Relaxed surfaces of Na4Al3HSi3O13 (R3c)

Miller indices refer to the conventional cell with roughly a = 12.5 Å, c = 15.2 Å. A slab's termination, or an adsorbate's site, needn't be the most stable one. Unless it was free, the lattice is the bulk crystal's, which may come from another functional.

A (0001) slab (18 Al, 6 H, 24 Na, 78 O and 18 Si atoms), relaxed in r2SCAN with the first 65 atoms held:
144
Lattice="12.3718 0 0 6.1859 10.7143 0 0 0 30.459" pbc="T T F"
O 6.119 1.551 11.716
O 7.969 4.523 11.716
O 4.47 4.64 11.716
O 3.55 1.982 12.023
O 8.88 2.083 12.023
O 6.128 6.649 12.023
O 10.574 4.08 12.311
O 15.923 7.118 12.311
O 10.618 10.231 12.311
O 14.097 4.141 12.414
O 8.91 7.15 12.414
O 14.109 10.138 12.414
O 0 0 12.965
Na 6.186 3.571 13.041
Na 2.008 1.165 13.494
Na 10.359 1.157 13.494
Na 6.19 8.393 13.494
H 0 0 13.93
Al 10.837 4.463 13.992
Si 13.914 4.476 13.993
Si 9.291 7.141 13.993
Al 15.459 7.154 13.992
Al 10.818 9.811 13.992
Si 13.91 9.812 13.993
O 12.439 5.123 14.218
O 10.589 8.095 14.218
O 14.088 8.211 14.218
O 15.008 5.554 14.525
O 9.678 5.654 14.525
O 12.43 10.22 14.525
O 14.126 3.088 14.813
O 7.983 7.651 14.813
O 15.006 10.689 14.813
O 3.462 0.007 14.916
O 10.634 2.995 14.916
O 4.461 7.712 14.916
O 6.186 3.571 15.467
Na 12.372 7.143 15.543
Na 6.181 1.25 15.996
Na 4.177 4.736 15.996
Na 8.199 4.728 15.996
H 6.186 3.571 16.432
Al 9.284 0.011 16.494
Al 1.553 2.668 16.494
Si 10.833 2.669 16.495
Al 7.72 8.035 16.494
Si 17.016 8.048 16.495
Si 9.266 10.712 16.495
O 1.783 0.952 16.721
O 10.656 1.068 16.721
O 6.119 8.694 16.721
O 12.314 3.077 17.027
O 15.922 9.125 17.027
O 8.88 9.226 17.027
O 4.388 0.508 17.315
O 9.737 3.546 17.315
O 4.432 6.66 17.315
O 7.911 0.57 17.418
O 2.724 3.579 17.418
O 7.923 6.566 17.418
Na 0 0 18.045
O 12.372 7.143 17.969
Na 12.376 4.821 18.498
Na 10.359 8.3 18.498
Na 14.38 8.308 18.498
O 9.722 1.281 8.015
O 2.435 1.654 8.015
O 6.401 7.779 8.015
Na 7.485 1.834 8.172
Na 4.032 3.315 8.172
Na 7.041 5.565 8.172
O 6.186 3.571 8.46
O 12.364 2.837 8.9
O 8.647 9.302 8.9
O 16.105 9.289 8.9
Si 9.579 0.129 9.202
Al 2.804 0.282 9.16
Al 10.725 2.287 9.16
Si 1.508 2.354 9.202
Al 5.028 8.145 9.16
Si 7.47 8.232 9.202
H 6.186 3.571 9.426
O 8.066 0.274 9.823
O 2.39 3.592 9.823
O 8.102 6.848 9.823
O 4.371 0.522 9.901
O 9.734 3.525 9.901
O 4.452 6.668 9.901
O 10.642 0.844 10.211
O 1.596 1.076 10.211
O 6.32 8.794 10.211
Na 12.38 4.888 10.876
Na 10.414 8.263 10.876
Na 14.32 8.278 10.876
Na 0 0 10.977
O 12.372 7.143 11.1
Si 4.635 0.899 11.464
Al 7.729 0.872 11.46
Al 3.077 3.585 11.46
Si 9.276 3.564 11.464
Si 4.647 6.251 11.464
Al 7.752 6.257 11.46
H 12.372 7.143 12.065
H 12.372 7.143 18.936
Al 4.693 0.828 18.987
Si 7.756 0.988 18.971
Si 3.164 3.504 18.971
Al 9.308 3.65 18.987
Al 4.557 6.236 18.987
Si 7.638 6.222 18.971
O 6.265 1.583 19.19
O 4.425 4.497 19.19
O 7.868 4.634 19.19
O 3.538 2.03 19.535
O 8.845 2.049 19.535
O 6.175 6.635 19.535
O 14.278 4.001 19.915
O 10.613 4.398 19.892
O 15.628 6.992 19.892
O 8.698 7.063 19.915
O 10.874 10.038 19.892
O 14.14 10.364 19.915
Na 6.186 3.571 20.232
O 0 0 20.312
Na 1.932 1.103 20.925
Na 10.45 1.122 20.925
Na 6.175 8.489 20.925
Al 14.054 5.036 21.239
Al 9.706 6.739 21.239
Al 13.355 9.653 21.239
H 0 0 21.275
Si 11.014 4.3 21.506
Si 15.512 7.388 21.506
Si 10.589 9.74 21.506
O 12.413 5.233 21.61
O 10.697 8.061 21.61
O 14.005 8.134 21.61
O 11.157 2.854 22.055
O 16.693 8.235 22.055
O 9.265 10.339 22.055
O 9.916 5.354 22.186
O 15.149 5.911 22.186
O 12.05 10.164 22.186
Na 12.372 7.143 22.919

A (0001) slab (24 Al, 8 H, 32 Na, 104 O and 24 Si atoms), relaxed in r2SCAN with the first 65 atoms held:
192
Lattice="12.3718 0 0 6.1859 10.7143 0 0 0 35.4631" pbc="T T F"
O 12.439 5.123 14.218
O 10.589 8.095 14.218
O 14.088 8.211 14.218
O 15.008 5.554 14.525
O 9.678 5.654 14.525
O 12.43 10.22 14.525
O 14.126 3.088 14.813
O 7.983 7.651 14.813
O 15.006 10.689 14.813
O 3.462 0.007 14.916
O 10.634 2.995 14.916
O 4.461 7.712 14.916
O 6.186 3.571 15.467
Na 12.372 7.143 15.543
Na 6.181 1.25 15.996
Na 4.177 4.736 15.996
Na 8.199 4.728 15.996
H 6.186 3.571 16.432
Al 9.284 0.011 16.494
Al 1.553 2.668 16.494
Si 10.833 2.669 16.495
Al 7.72 8.035 16.494
Si 17.016 8.048 16.495
Si 9.266 10.712 16.495
O 1.783 0.952 16.721
O 10.656 1.068 16.721
O 6.119 8.694 16.721
O 12.314 3.077 17.027
O 15.922 9.125 17.027
O 8.88 9.226 17.027
O 4.388 0.508 17.315
O 9.737 3.546 17.315
O 4.432 6.66 17.315
O 7.911 0.57 17.418
O 2.724 3.579 17.418
O 7.923 6.566 17.418
Na 0 0 18.045
O 12.372 7.143 17.969
Na 12.376 4.821 18.498
Na 10.359 8.3 18.498
Na 14.38 8.308 18.498
H 12.372 7.143 18.934
Al 4.652 0.892 18.996
Si 7.728 0.905 18.997
Si 3.105 3.569 18.997
Al 9.273 3.582 18.996
Al 4.633 6.24 18.996
Si 7.724 6.24 18.997
O 6.253 1.551 19.223
O 4.403 4.523 19.223
O 7.902 4.64 19.223
O 8.822 1.982 19.529
O 3.492 2.083 19.529
O 6.244 6.649 19.529
O 14.169 4.08 19.817
O 8.82 7.118 19.817
O 14.126 10.231 19.817
O 10.647 4.141 19.92
O 15.834 7.15 19.92
O 10.634 10.138 19.92
O 0 0 20.471
Na 6.186 3.571 20.547
Na 2.013 1.157 21
Na 10.363 1.165 21
Na 6.181 8.393 21
O 9.768 1.245 8.016
O 2.38 1.633 8.016
O 6.41 7.837 8.016
Na 7.557 1.876 8.183
Na 4.032 3.232 8.183
Na 6.969 5.606 8.183
O 6.186 3.571 8.431
O 12.348 2.844 8.852
O 8.661 9.312 8.852
O 16.106 9.272 8.852
Si 9.616 0.098 9.196
Al 2.739 0.279 9.152
Al 10.761 2.232 9.152
Si 1.462 2.337 9.196
Al 5.058 8.203 9.152
Si 7.479 8.279 9.196
H 6.186 3.571 9.396
O 8.102 0.228 9.797
O 2.332 3.584 9.797
O 8.124 6.902 9.797
O 4.306 0.51 9.861
O 9.777 3.474 9.861
O 4.474 6.73 9.861
O 10.697 0.783 10.226
O 1.516 1.059 10.226
O 6.345 8.872 10.226
Na 12.365 4.886 10.84
Na 10.421 8.277 10.84
Na 14.33 8.265 10.84
O 12.372 7.143 11.088
Na 0 0 11.358
Al 7.734 0.818 11.414
Si 4.614 0.896 11.404
Si 9.289 3.548 11.404
Al 3.027 3.608 11.414
Si 4.654 6.27 11.404
Al 7.797 6.289 11.414
O 6.127 1.463 11.544
O 8.041 4.574 11.544
O 4.39 4.677 11.544
O 3.641 2.069 11.98
O 8.76 2.119 11.98
O 6.157 6.527 11.98
H 12.372 7.143 12.053
O 10.578 4.014 12.294
O 15.978 7.154 12.294
O 10.559 10.261 12.294
O 14.066 4.119 12.415
O 8.906 7.187 12.415
O 14.143 10.122 12.415
Na 6.186 3.571 12.682
Na 2.045 1.189 13.445
Na 10.32 1.176 13.445
Na 6.193 8.349 13.445
O 0 0 13.52
Al 10.837 4.46 13.955
Si 13.91 4.476 13.981
Si 9.293 7.144 13.981
Al 15.463 7.155 13.955
Al 10.816 9.813 13.955
Si 13.912 9.808 13.981
H 0 0 14.481
H 0 0 21.438
Si 10.798 4.448 21.489
Al 13.917 4.469 21.503
Al 9.284 7.142 21.503
Si 15.493 7.128 21.489
Al 13.915 9.818 21.503
Si 10.824 9.853 21.489
O 12.288 5.013 21.773
O 14.258 8.135 21.773
O 10.569 8.28 21.773
O 9.769 5.566 22.042
O 15.039 5.677 22.042
O 12.307 10.185 22.042
O 3.654 0.186 22.273
O 10.383 3.071 22.273
O 4.52 7.456 22.273
O 8.7 0.018 22.647
O 1.851 3.171 22.647
O 8.006 7.525 22.647
O 6.186 3.571 22.867
Na 12.372 7.143 22.95
Na 6.087 1.331 23.285
Na 8.176 4.607 23.285
Na 4.295 4.777 23.285
H 6.186 3.571 23.833
Al 3.022 0.296 23.872
Al 10.604 2.469 23.872
Al 4.932 7.949 23.872
O 10.742 0.735 23.982
O 1.451 1.044 23.982
O 6.364 8.935 23.982
Si 13.622 2.657 24.061
Si 7.862 8.303 24.061
Si 15.631 10.469 24.061
O 12.11 3.089 24.395
O 16.013 8.943 24.395
O 8.992 9.397 24.395
O 4.073 1.333 24.869
O 9.181 2.861 24.869
O 5.304 6.52 24.869
O 12.372 7.143 25.17
Na 0 0 25.299
O 8.598 0.126 25.396
O 1.996 3.205 25.396
O 7.964 7.383 25.396
O 6.427 1.701 25.705
O 4.445 4.298 25.705
O 7.685 4.716 25.705
Na 12.457 4.901 25.822
Na 10.387 8.189 25.822
Na 14.27 8.338 25.822
Al 8.132 1.684 25.903
Al 3.579 2.829 25.903
Al 6.847 6.2 25.903
H 12.372 7.143 26.131
Si 5.1 0.875 26.218
Si 9.064 3.98 26.218
Si 4.393 5.86 26.218
O 10.328 4.828 26.484
O 15.398 6.53 26.484
O 11.389 10.07 26.484
O 4.339 1.951 27.221
O 8.513 2.782 27.221
O 5.706 5.981 27.221
Na 6.186 3.571 27.416

A (10-10) slab (18 Al, 6 H, 24 Na, 78 O and 18 Si atoms), relaxed in r2SCAN with the first 60 atoms held:
144
Lattice="12.3718 0 0 0 15.0123 0 0 0 26.4484" pbc="T T F"
O 7.902 6.3 10.981
O 4.47 13.806 10.981
Na 4.173 2.02 11.07
Na 8.194 2.02 11.078
Na 4.177 9.527 11.078
Na 8.199 9.527 11.07
Na 0.004 7.025 11.163
Na 12.367 14.531 11.163
O 12.305 3.798 11.464
O 0.067 11.304 11.464
O 9.736 3.492 11.896
O 2.636 10.998 11.896
O 2.694 3.492 11.996
O 9.678 10.998 11.996
Al 4.633 6.526 12.582
Si 7.724 6.525 12.582
Si 4.647 14.032 12.582
Al 7.739 14.032 12.582
O 4.449 0.598 12.908
O 7.923 8.104 12.908
O 7.94 0.701 13.001
O 6.244 5.994 12.991
O 4.432 8.208 13.001
O 6.128 13.5 12.991
O 0 0.047 13.485
Na 0 2.474 13.485
Si 3.081 4.023 13.482
Al 9.284 4.024 13.496
O 3.462 5.602 13.492
O 8.82 5.706 13.459
H 0 6.588 13.485
O 0 7.554 13.485
Na 0 9.98 13.485
Al 3.088 11.53 13.496
Si 9.291 11.529 13.482
O 8.91 13.109 13.492
O 3.551 13.212 13.459
H 0 14.095 13.485
O 4.388 3.203 13.993
O 7.983 10.71 13.993
O 7.911 3.1 14.054
O 4.461 10.606 14.054
Al 4.652 1.522 14.377
Si 7.728 1.521 14.389
O 1.783 3.798 14.437
Si 4.644 9.027 14.389
Al 7.72 9.028 14.377
O 10.589 11.304 14.437
O 10.656 3.798 14.553
Na 2.008 7.025 14.649
Na 10.359 7.025 14.642
O 1.716 11.304 14.553
Na 2.013 14.531 14.642
Na 10.363 14.531 14.649
Na 6.181 4.523 14.734
Na 6.19 12.029 14.734
O 6.253 1.296 15.036
O 6.119 8.802 15.036
O 8.822 0.99 15.467
O 3.55 8.496 15.467
O 0.25 1.392 8.019
O 12.122 8.898 8.019
O 3.605 5.803 8.526
O 8.767 13.309 8.526
Al 11.271 1.547 9.196
Si 1.353 1.59 9.196
Al 1.101 9.053 9.196
Si 11.019 9.096 9.196
O 2.625 0.52 9.359
O 2.031 3.031 9.404
O 10.636 3.164 9.434
Na 5.324 4.75 9.402
O 9.747 8.026 9.359
O 10.34 10.538 9.404
O 1.735 10.67 9.434
Na 7.048 12.256 9.402
H 6.233 2.281 9.461
H 6.139 9.787 9.461
O 9.928 0.539 9.627
O 2.444 8.045 9.627
Si 3.013 6.516 9.799
Si 9.358 14.022 9.799
Al 9.357 6.579 10.107
Al 3.015 14.085 10.107
O 6.139 2.778 10.282
O 6.233 10.284 10.282
O 0.269 1.388 10.424
O 12.103 8.894 10.424
O 10.635 5.575 10.525
O 1.753 5.728 10.532
O 1.737 13.082 10.525
O 10.618 13.234 10.532
Al 1.549 4.026 10.739
Al 10.823 11.532 10.739
Si 10.852 3.968 10.789
Si 1.52 11.474 10.789
O 4.263 6.527 10.913
O 8.109 14.033 10.913
O 3.447 0.952 15.556
O 8.925 8.458 15.556
Si 11.027 4.031 16.117
Si 1.345 11.537 16.117
Al 1.836 3.918 16.158
Al 10.536 11.424 16.158
O 10.84 5.628 16.531
O 1.531 13.134 16.531
O 11.364 0.221 16.641
O 0.166 3.633 16.56
O 1.007 7.727 16.641
O 12.206 11.139 16.56
Al 9.804 1.387 16.821
O 2.462 5.456 16.836
Al 2.568 8.893 16.821
O 9.91 12.962 16.836
Na 6.227 0.013 16.932
Na 6.145 7.519 16.932
O 6.473 5.17 17.03
O 5.899 12.676 17.03
Si 3.175 1.283 17.129
O 10.1 3.068 17.081
H 6.892 4.304 17.11
Si 9.197 8.789 17.129
O 2.272 10.574 17.081
H 5.48 11.81 17.11
O 2.816 2.894 17.226
O 9.555 10.4 17.226
Al 11.792 6.885 17.322
Al 0.58 14.391 17.322
O 1.707 0.626 17.606
Na 8.575 5.978 17.623
O 10.665 8.132 17.606
Na 3.796 13.484 17.623
Na 4.44 4.434 17.659
Si 1.857 6.668 17.707
Na 7.932 11.94 17.659
Si 10.515 14.174 17.707
O 4.345 0.698 18.016
O 8.027 8.204 18.016
O 9.405 0.25 18.157
O 2.967 7.756 18.157
Na 0.586 2.456 18.407
Na 11.786 9.962 18.407
O 0.54 6.251 18.556
O 11.831 13.757 18.556

A (11-20) slab (12 Al, 4 H, 16 Na, 52 O and 12 Si atoms), relaxed in r2SCAN with the first 36 atoms held:
96
Lattice="8.7213 0 0 -0.1075 12.2952 0 0 0 27.2007" pbc="T T F"
Na 2.66 1.78 11.587
Na 6.973 7.923 11.592
O 0.584 7.9 11.847
O -0.071 10.688 11.817
O 4.267 11.429 11.803
O 4.981 1.89 11.863
O 4.438 4.473 11.884
O 0.069 5.331 11.875
Al 1.205 9.517 12.047
Al 5.653 0.291 12.066
Si 5.62 3.37 12.062
Si 1.25 6.432 12.058
O 6.259 3.571 13.542
O 1.909 6.245 13.533
Na 0.016 0.023 13.6
O 1.408 2.01 13.6
H 1.962 2.801 13.6
Na 8.532 3.776 13.605
Na 4.323 6.171 13.6
O 5.715 8.158 13.6
H 6.269 8.949 13.6
Na 4.117 9.923 13.596
O 6.323 0.098 13.667
O 1.845 9.719 13.658
Si 5.664 0.284 15.142
Al 1.239 6.438 15.135
Si 1.205 9.518 15.139
Al 5.619 3.37 15.154
O 0.566 8.038 15.338
O 0.024 10.621 15.316
O 4.376 11.478 15.325
O 4.998 1.752 15.354
O 4.343 4.54 15.383
O -0.04 5.281 15.398
Na 2.666 1.775 15.609
Na 6.966 7.927 15.613
H 6.059 1.925 6.698
Na 7.703 4.319 7.003
O 6.17 2.66 7.304
Na 4.342 4.081 7.255
O 2.052 3.809 7.44
O 6.189 5.857 7.366
Si 1.378 3.467 8.808
Si 5.677 6.311 8.769
O 5.091 7.9 8.786
O 0.739 1.904 8.865
O 0.031 4.349 9.132
Al 1.185 0.347 9.205
Na 7.036 2.044 9.242
O 4.317 5.499 9.187
Al 5.498 9.451 9.213
O 4.298 10.634 9.211
O -0.091 11.423 9.217
Na 2.831 7.662 9.323
O 6.757 6.256 10.021
O 2.599 0.026 10.076
O 2.39 3.523 10.121
O 6.872 9.736 10.147
Al 3.418 4.874 10.517
Al 7.803 4.911 10.465
Si 3.388 11.028 10.499
Si 7.741 11.063 10.529
O 6.929 0.044 10.886
O 2.484 9.737 10.862
O 6.816 3.552 10.989
O 2.449 6.262 10.994
O 6.863 0.115 16.207
O 2.402 9.699 16.211
O 6.898 3.59 16.339
O 2.515 6.191 16.314
Si 3.434 4.915 16.672
Si 7.802 4.881 16.701
Al 7.725 11.022 16.684
Al 3.389 11.059 16.735
O 2.565 3.589 17.054
O 6.906 6.174 17.124
O 6.697 9.67 17.08
O 2.45 0.108 17.18
Na 7.246 1.514 17.878
Al 1.191 3.303 17.988
O -0.009 4.487 17.989
O 4.323 5.275 17.983
Al 5.491 6.494 17.996
Na 2.622 8.191 17.958
O -0.097 11.647 18.014
O 4.337 10.497 18.069
O 5.046 8.052 18.336
Si 1.371 0.163 18.432
O 0.784 1.753 18.415
Si 5.685 9.615 18.392
O 6.359 9.956 19.761
O 1.775 12.005 19.834
O 1.755 8.808 19.897
Na -0.073 10.229 19.946
Na 3.289 10.467 20.198
H 1.645 8.072 20.503

A (31-42) slab (24 Al, 8 H, 32 Na, 104 O and 24 Si atoms), relaxed in r2SCAN with the first 80 atoms held:
192
Lattice="8.7213 0 0 -0.2151 27.5273 0 0 0 25.9744" pbc="T T F"
Si 5.611 2.272 10.91
Si 1.196 9.15 10.918
Al 1.131 16.045 10.906
Al 5.438 22.916 10.928
O 6.206 5.928 10.958
Na 8.478 6.083 11.106
O 1.738 19.639 11.062
Na 4.01 19.85 11.098
Na 6.919 10.692 11.172
Na 2.444 24.462 11.17
O 0.53 10.557 11.389
O 2.426 12.647 11.355
O 6.594 26.312 11.405
O 4.766 24.436 11.466
Al 3.442 0.2 11.61
Al 7.803 0.205 11.6
Si 3.325 13.979 11.598
Si 7.685 13.968 11.62
O 6.798 1.617 11.805
O 4.944 3.488 11.759
O 2.413 15.303 11.831
O 0.459 17.383 11.807
Na 2.612 3.395 11.997
Na 6.859 17.16 12.003
Na 4.269 8.224 12.179
O 1.855 8.321 12.152
Na 8.523 21.988 12.179
Al 5.565 5.024 12.307
Al 1.151 11.912 12.295
Si 1.098 18.795 12.294
O 6.108 22.024 12.272
Si 5.405 25.669 12.309
O 6.773 14.945 12.544
O 2.438 1.207 12.622
O 8.596 13.06 12.616
O 4.223 26.734 12.646
O 4.213 13.729 12.936
O -0.084 19.7 12.948
O 4.289 5.966 13.038
O -0.146 27.504 13.023
O 5.662 9.999 13.072
O 1.193 23.763 13.072
O 2.287 18.452 13.349
O 4.269 20.462 13.342
O 8.628 6.622 13.385
H 6.215 10.705 13.427
H 1.747 24.469 13.427
O 6.841 4.707 13.458
Si 1.25 0.878 13.681
Al 1.185 7.773 13.669
Al 5.492 14.644 13.691
Si 5.449 21.528 13.673
O 6.044 25.183 13.721
O 1.791 11.368 13.825
Na 6.973 2.42 13.935
Na 4.064 11.578 13.861
Na 2.498 16.19 13.933
Na 8.317 25.338 13.869
O 2.48 4.375 14.118
O 0.584 2.285 14.152
O 4.819 16.164 14.229
O 6.647 18.04 14.168
Si 3.378 5.707 14.361
Si 7.739 5.696 14.383
Al 3.281 19.455 14.373
Al 7.642 19.46 14.363
O 4.783 22.744 14.522
O 2.466 7.031 14.594
O 0.512 9.111 14.569
O 6.637 20.873 14.568
Na 6.913 8.889 14.766
Na 2.451 22.65 14.76
O 1.909 0.049 14.915
Na 8.576 13.716 14.941
Na 4.108 27.48 14.941
O 6.162 13.752 15.035
Al 1.205 3.64 15.058
Si 1.152 10.523 15.057
Si 5.459 17.397 15.071
Al 5.404 24.279 15.07
H 2.099 11.278 6.765
H 5.222 26.189 6.994
O 1.7 10.947 7.572
Na 7.712 11.481 7.609
Na 6.581 15.024 7.67
O 8.311 23.077 7.739
O 0.992 8.203 7.751
O 4.058 9.298 7.778
O 7.744 16.831 7.766
O 5.311 26.543 7.881
O 6.146 13.016 8.016
Al 2.297 9.315 8.089
Na 1.405 2.26 8.219
O 3.29 3.322 8.162
O 1.953 0.169 8.295
Na 4.144 0.708 8.267
O 6.868 9.441 8.256
O 6.447 21.129 8.335
Al 0.844 24.038 8.297
Na 6.45 18.971 8.442
O 2.472 23.414 8.45
Si 0.23 17.397 8.532
Na 2.369 5.671 8.596
Al 8.173 8.198 8.595
O 0.233 18.973 8.639
O 2.482 20.69 8.606
O 7.233 6.716 8.662
Al 4.7 3.924 8.786
O 4.783 5.654 8.804
Si 5.301 9.5 8.811
Si 7.472 22.188 8.862
Si 3.097 22.072 8.972
O 0.545 25.43 9.159
Na 6.783 25.655 9.189
O 1.418 16.668 9.265
Na 2.863 11.723 9.428
O 5.975 2.944 9.466
Si 5.879 6.622 9.526
Al 1.038 20.191 9.549
Si 1.118 26.968 9.536
O 5.139 10.924 9.641
Al 5.554 12.754 9.578
O 5.259 8.141 9.829
O 0.036 21.588 9.813
O 2.352 9.478 9.85
O 6.746 23.275 9.861
O 0.072 0.246 10.183
O 4.019 22.117 10.231
O -0.052 8.321 10.302
O 4.269 13.871 10.253
O 4.449 1.181 10.626
O 1.779 5.107 10.722
O 8.552 14.934 10.663
O 5.938 18.73 10.653
O 2.202 26.635 10.733
O 6.806 12.897 10.805
H 6.501 19.481 10.876
H 2.255 5.795 11.202
O 6.898 6.711 15.323
O 8.62 4.74 15.391
O 4.294 18.48 15.406
O 2.275 20.481 15.387
O 4.266 5.788 15.737
O -0.016 11.352 15.78
O 1.149 15.44 15.813
O 4.019 25.094 15.812
O 8.533 19.499 15.86
O 5.743 1.874 16.026
O 2.368 10.216 16.133
O 5.431 11.428 16.204
O 6.706 23.943 16.174
H 6.492 2.433 16.272
H 1.959 15.748 16.263
O 0.036 25.601 16.282
Na 3.1 8.088 16.355
Al 1.029 27.032 16.429
Al 5.622 6.738 16.523
Si 5.969 12.994 16.453
O 5.849 16.709 16.532
Si 1.15 20.169 16.533
Na 7.103 21.715 16.537
O 5.334 8.631 16.627
O 1.634 3.036 16.697
Na 0.266 17.351 16.784
O 0.676 21.725 16.999
Na 4.819 3.99 17.057
Al 4.648 15.549 17.093
Si 3.119 25.189 17.081
O 4.82 13.843 17.239
Si 7.453 25.014 17.181
Si 5.518 10.129 17.297
O 7.347 13.012 17.309
O 0.427 0.716 17.361
Si 0.456 2.292 17.444
O 2.476 26.571 17.396
Al 8.25 11.51 17.469
O 3.169 16.086 17.637
Na 3.491 18.259 17.613
Na 7.909 5.169 17.683
Al 2.608 10.908 17.685
O 1.595 19.248 17.722
Al 0.888 23.215 17.736
O 2.502 23.857 17.67
O 6.437 26.07 17.735
Na 6.66 0.705 17.818
Na 1.732 14.273 17.796
O 5.895 5.826 17.904
O 7.002 10.32 17.936
O 7.99 2.951 18.167
O 4.162 10.423 18.224
O 1.177 11.673 18.231
O 8.251 24.04 18.277

A (11-23) slab (18 Al, 6 H, 24 Na, 78 O and 18 Si atoms), relaxed in r2SCAN with the first 58 atoms held:
144
Lattice="8.7213 0 0 0.0538 19.5494 0 0 0 27.0179" pbc="T T F"
O 8.574 4.511 11.273
O 2.341 10.136 11.3
H 6.215 12.869 11.429
Al 5.492 1.437 11.474
Si 1.152 11.23 11.486
O 6.773 2.616 11.604
O 4.331 8.1 11.611
Na 2.558 17.157 11.769
O 4.89 17.406 11.827
O 2.413 3.373 11.855
O 1.791 12.571 12.142
O 8.683 7.839 12.428
Al 3.335 9.269 12.442
Al 7.696 9.28 12.445
Na 4.064 12.567 12.356
Al 1.131 4.397 12.454
O 8.691 10.714 12.477
Al 1.151 14.165 12.457
O 1.301 18.99 12.624
Na 4.216 5.937 12.683
O 1.801 5.977 12.774
Na 2.498 1.423 13.038
O 2.426 15.202 13.048
O 4.819 1.127 13.056
O 4.323 10.436 13.288
O 6.787 15.903 13.28
Si 1.142 7.319 13.415
Al 5.511 17.088 13.426
H 1.855 18.741 13.374
O 2.33 8.415 13.586
O 8.596 14.015 13.641
Na 6.859 3.474 13.717
O 0.459 3.701 13.908
O 6.691 9.282 13.873
O 6.152 18.554 14.124
O 4.213 13.795 14.349
Na 8.424 18.43 14.298
Si 5.459 0.473 14.398
Si 5.503 10.263 14.391
Si 7.685 15.132 14.393
Si 3.325 15.156 14.401
O 4.235 16.501 14.464
O 5.608 5.312 14.569
Na 8.576 11.809 14.628
O 6.162 11.722 14.678
O 6.647 1.461 14.903
O 0.476 7.058 14.875
Na 6.865 7.293 14.977
O 2.287 2.331 15.191
O 8.574 16.255 15.163
H 6.162 5.064 15.319
Si 1.098 3.424 15.376
Al 5.492 13.182 15.364
O 4.277 0.295 15.501
O 6.773 14.36 15.494
Na 2.505 9.352 15.659
O 4.837 9.601 15.717
O 2.413 15.117 15.745
O 2.609 17.624 7.331
O 5.628 16.513 7.527
O 8.504 17.801 7.637
H 1.154 7.268 7.863
Al 4.172 17.264 7.949
Si 1.269 17.957 8.235
Al 7.234 16.707 8.287
O 8.135 15.258 8.647
Na 3.908 0.799 8.704
O 3.512 11.968 8.694
O 1.221 7.603 8.758
Na 4.849 13.715 8.763
O 1.482 19.528 8.763
Na 2.683 9.224 9.05
O 1.91 14.305 8.964
Al 1.085 1.613 9.116
O 2.326 2.763 9.13
O 4.885 8.907 9.118
Al 2.047 12.568 9.173
O 6.718 4.125 9.395
O 4.377 18.212 9.369
Na 5.403 11.014 9.549
Si 0.77 15.302 9.524
O 1.367 16.901 9.511
O 8.378 2.164 9.722
Al 5.524 5.263 9.762
O 6.796 17.199 9.947
O 0.759 11.723 9.962
O 3.986 4.661 10.164
O 6.081 6.752 10.25
Na 8.519 7.019 10.259
Si 3.207 3.271 10.434
Si 5.465 8.301 10.441
O 4.217 2.013 10.493
Si 7.657 3.405 10.509
Si 5.557 18.073 10.52
O 5.611 13.191 10.754
O 6.185 19.537 10.766
O 6.702 9.199 11.021
O 0.478 15.013 11.072
Na 8.422 18.744 11.101
Na 6.898 15.052 11.2
Na 3.946 4.302 15.789
O 1.769 4.77 15.988
H 2.07 11.685 15.957
O 8.61 2.934 16.319
Al 0.996 6.279 16.338
O 8.547 0.024 16.369
Al 3.248 1.401 16.377
Al 7.61 1.472 16.387
O 1.324 11.221 16.35
Al 1.033 16.017 16.489
Na 4.039 17.605 16.623
O 1.637 17.654 16.776
O 2.338 7.267 16.99
O 4.88 12.746 16.979
O 4.254 2.61 17.159
O 6.487 7.915 17.257
Al 5.491 9.335 17.313
O 2.24 0.528 17.424
O 8.345 6.048 17.373
Na 2.013 13.53 17.412
Si 1.026 19.015 17.443
O 0.508 15.027 17.747
O 6.691 1.775 17.839
O 6.288 10.737 17.996
Si 3.367 7.485 18.135
Na 0.073 10.456 18.117
Si 5.906 12.294 18.109
Na 7.123 15.365 18.202
Na 7.968 3.851 18.272
Si 7.671 7.287 18.254
O 4.037 8.886 18.269
O 5.626 17.216 18.251
Si 5.249 2.303 18.437
O 8.742 8.344 18.691
O 3.91 6.245 18.942
O 0.497 18.992 18.935
Na 6.919 18.998 18.9
O 5.67 3.872 18.955
H 5.08 16.951 18.998
O 6.533 13.221 19.143
Al 5.455 5.502 19.21
O 6.806 6.476 19.419
O 4.645 1.371 19.537
Na 2.643 0.337 19.633
